Relaxed crystal structures

Ga9As8N (P1), relaxed in HSE06:
{"group": "P1", "cell": {"a": 8.756, "b": 9.594, "c": 15.196, "alpha": 102.19, "beta": 93.15, "gamma": 111.45}, "sites": [["Ga", "1a", 0, 0, 0], ["Ga", "1a", 0.0042, 0.6588, 0.8858], ["Ga", "1a", 0.0901, 0.2889, 0.7377], ["Ga", "1a", 0.1207, 0.9055, 0.5806], ["Ga", "1a", 0.1649, 0.5394, 0.4267], ["Ga", "1a", 0.1878, 0.1671, 0.2783], ["Ga", "1a", 0.2264, 0.8062, 0.13], ["Ga", "1a", 0.2568, 0.0232, 0.848], ["Ga", "1a", 0.2946, 0.4331, 1], ["Ga", "1a", 0.346, 0.6825, 0.6971], ["Ga", "1a", 0.3839, 0.3112, 0.5458], ["Ga", "1a", 0.4178, 0.9389, 0.39], ["Ga", "1a", 0.4644, 0.5598, 0.2157], ["Ga", "1a", 0.4854, 0.2455, 0.0931], ["Ga", "1a", 0.5208, 0.848, 0.9511], ["Ga", "1a", 0.5916, 0.4622, 0.8213], ["Ga", "1a", 0.6031, 0.0897, 0.662], ["Ga", "1a", 0.6374, 0.7221, 0.5063], ["Ga", "1a", 0.6754, 0.3524, 0.3546], ["Ga", "1a", 0.7082, 0.9847, 0.2008], ["Ga", "1a", 0.7162, 0.5788, 0.0441], ["Ga", "1a", 0.7908, 0.291, 0.9127], ["Ga", "1a", 0.8511, 0.8741, 0.7858], ["Ga", "1a", 0.8661, 0.5015, 0.6169], ["Ga", "1a", 0.8988, 0.1308, 0.4709], ["Ga", "1a", 0.9284, 0.756, 0.3128], ["Ga", "1a", 0.9723, 0.3874, 0.1682], ["As", "1a", 0.0085, 0.2697, 0.0171], ["As", "1a", 0.0763, 0.5378, 0.7392], ["As", "1a", 0.1217, 0.1612, 0.5858], ["As", "1a", 0.1533, 0.7877, 0.4276], ["As", "1a", 0.2059, 0.4225, 0.2746], ["As", "1a", 0.2256, 0.0589, 0.1244], ["As", "1a", 0.2558, 0.6757, 0.9833], ["As", "1a", 0.3112, 0.2982, 0.8479], ["As", "1a", 0.3349, 0.9313, 0.699], ["As", "1a", 0.3775, 0.5615, 0.5447], ["As", "1a", 0.4138, 0.1911, 0.3914], ["As", "1a", 0.4495, 0.8163, 0.2368], ["As", "1a", 0.5229, 0.104, 0.9484], ["As", "1a", 0.5744, 0.7104, 0.8101], ["As", "1a", 0.6101, 0.3451, 0.6626], ["As", "1a", 0.635, 0.9731, 0.5085], ["As", "1a", 0.6669, 0.6, 0.3501], ["As", "1a", 0.7029, 0.2384, 0.2015], ["As", "1a", 0.7428, 0.8478, 0.0524], ["As", "1a", 0.831, 0.1248, 0.7755], ["As", "1a", 0.862, 0.7552, 0.6241], ["As", "1a", 0.9015, 0.3819, 0.4658], ["As", "1a", 0.9272, 0.011, 0.3176], ["As", "1a", 0.957, 0.6333, 0.1599], ["N", "1a", 0.0323, 0.8858, 0.8793], ["N", "1a", 0.493, 0.4582, 0.0888], ["N", "1a", 0.7794, 0.5003, 0.9173]]}

InGaN2 (R3m), relaxed in HSE06:
{"group": "R3m", "cell": {"a": 3.35, "c": 16.528}, "sites": [["Ga", "3a", 0, 0, 0], ["In", "3a", 0, 0, 0.4993], ["N", "3a", 0, 0, 0.1163], ["N", "3a", 0, 0, 0.6302]]}

InN (P63mc), relaxed in HSE06:
{"group": "P6_3mc", "cell": {"a": 3.538, "c": 5.701}, "sites": [["In", "2b", "1/3", "2/3", 0], ["N", "2b", "1/3", "2/3", 0.3796]]}

InGaN2 (P-4m2), relaxed in HSE06:
{"group": "P-4m2", "cell": {"a": 3.341, "c": 19.068}, "sites": [["N", "1a", 0, 0, 0], ["In", "2g", 0, 0.5, 0.0694], ["N", "2f", 0.5, 0.5, 0.1388], ["In", "2g", 0, 0.5, 0.7918], ["N", "2e", 0, 0, 0.278], ["Ga", "2g", 0, 0.5, 0.3333], ["N", "2f", 0.5, 0.5, 0.3889], ["Ga", "2g", 0, 0.5, 0.5555], ["N", "1d", 0, 0, 0.5]]}

InGaN2 (P-4m2), relaxed in HSEsol:
{"group": "P-4m2", "cell": {"a": 3.315, "c": 18.932}, "sites": [["N", "1a", 0, 0, 0], ["In", "2g", 0, 0.5, 0.0695], ["N", "2f", 0.5, 0.5, 0.139], ["In", "2g", 0, 0.5, 0.7916], ["N", "2e", 0, 0, 0.2783], ["Ga", "2g", 0, 0.5, 0.3335], ["N", "2f", 0.5, 0.5, 0.3891], ["Ga", "2g", 0, 0.5, 0.5555], ["N", "1d", 0, 0, 0.5]]}

InGaN2 (P-4m2), relaxed in HSE06:
{"group": "P-4m2", "cell": {"a": 3.342, "c": 28.595}, "sites": [["N", "1a", 0, 0, 0], ["In", "2g", 0, 0.5, 0.0463], ["N", "2f", 0.5, 0.5, 0.0926], ["In", "2g", 0, 0.5, 0.8611], ["N", "2e", 0, 0, 0.1852], ["In", "2g", 0, 0.5, 0.2314], ["N", "2f", 0.5, 0.5, 0.278], ["Ga", "2g", 0, 0.5, 0.6852], ["N", "2e", 0, 0, 0.3519], ["Ga", "2g", 0, 0.5, 0.3889], ["N", "2f", 0.5, 0.5, 0.426], ["Ga", "2g", 0, 0.5, 0.537], ["N", "1d", 0, 0, 0.5]]}

InGaN2 (P-4m2), relaxed in HSE06:
{"group": "P-4m2", "cell": {"a": 3.342, "c": 23.828}, "sites": [["In", "1a", 0, 0, 0], ["N", "2g", 0, 0.5, 0.0556], ["In", "2f", 0.5, 0.5, 0.1111], ["N", "2g", 0, 0.5, 0.8334], ["In", "2e", 0, 0, 0.2221], ["N", "2g", 0, 0.5, 0.278], ["Ga", "2f", 0.5, 0.5, 0.3222], ["N", "2g", 0, 0.5, 0.6333], ["Ga", "2e", 0, 0, 0.4111], ["N", "2g", 0, 0.5, 0.4556], ["Ga", "1c", 0.5, 0.5, 0.5]]}

TlGa3N4 (I-42m), relaxed in HSE06:
{"group": "I-42m", "cell": {"a": 4.667, "c": 9.258}, "sites": [["Tl", "2a", 0, 0, 0], ["Ga", "2b", 0, 0, 0.5], ["Ga", "4d", 0, 0.5, 0.25], ["N", "8i", 0.274, 0.274, 0.1352]]}

InGaN2 (Pna21), relaxed in HSE06:
{"group": "Pna2_1", "cell": {"a": 5.798, "b": 6.73, "c": 5.433}, "sites": [["Ga", "4a", 0.0772, 0.1257, 0], ["In", "4a", 0.4105, 0.1238, 0.4979], ["N", "4a", 0.4011, 0.1404, 0.8959], ["N", "4a", 0.0657, 0.1095, 0.359]]}
